Relaxed structures: AlP/GaP on GaAs0.5P0.5(110)

Each layer is strained to the substrate's lattice, and an alloy is one quasirandom cell.

A superlattice of the two layers (Al8Ga8P16), relaxed in r2SCAN:
32
Lattice="3.9195 0 0 0 5.543 0 0 0 30.5498" pbc="T T T"
P 1.96 4.166 0.968
Al 0 5.532 0.965
P 0 1.392 2.878
Al 1.96 2.76 2.878
P 1.96 4.164 4.791
Al 0 5.532 4.792
P 0 1.392 6.705
Al 1.96 2.76 6.705
P 1.96 4.164 8.619
Al 0 5.531 8.619
P 0 1.392 10.533
Al 1.96 2.76 10.532
P 1.96 4.164 12.446
Al 0 5.531 12.446
P 0 1.395 14.356
Al 1.96 2.76 14.359
P 1.96 4.167 16.265
Ga 0 5.536 16.271
P 0 1.398 18.174
Ga 1.96 2.765 18.174
P 1.96 4.169 20.08
Ga 0 5.536 20.079
P 0 1.397 21.984
Ga 1.96 2.764 21.984
P 1.96 4.169 23.89
Ga 0 5.536 23.89
P 0 1.397 25.794
Ga 1.96 2.764 25.795
P 1.96 4.17 27.699
Ga 0 5.537 27.7
P 0 1.396 29.609
Ga 1.96 2.764 29.603
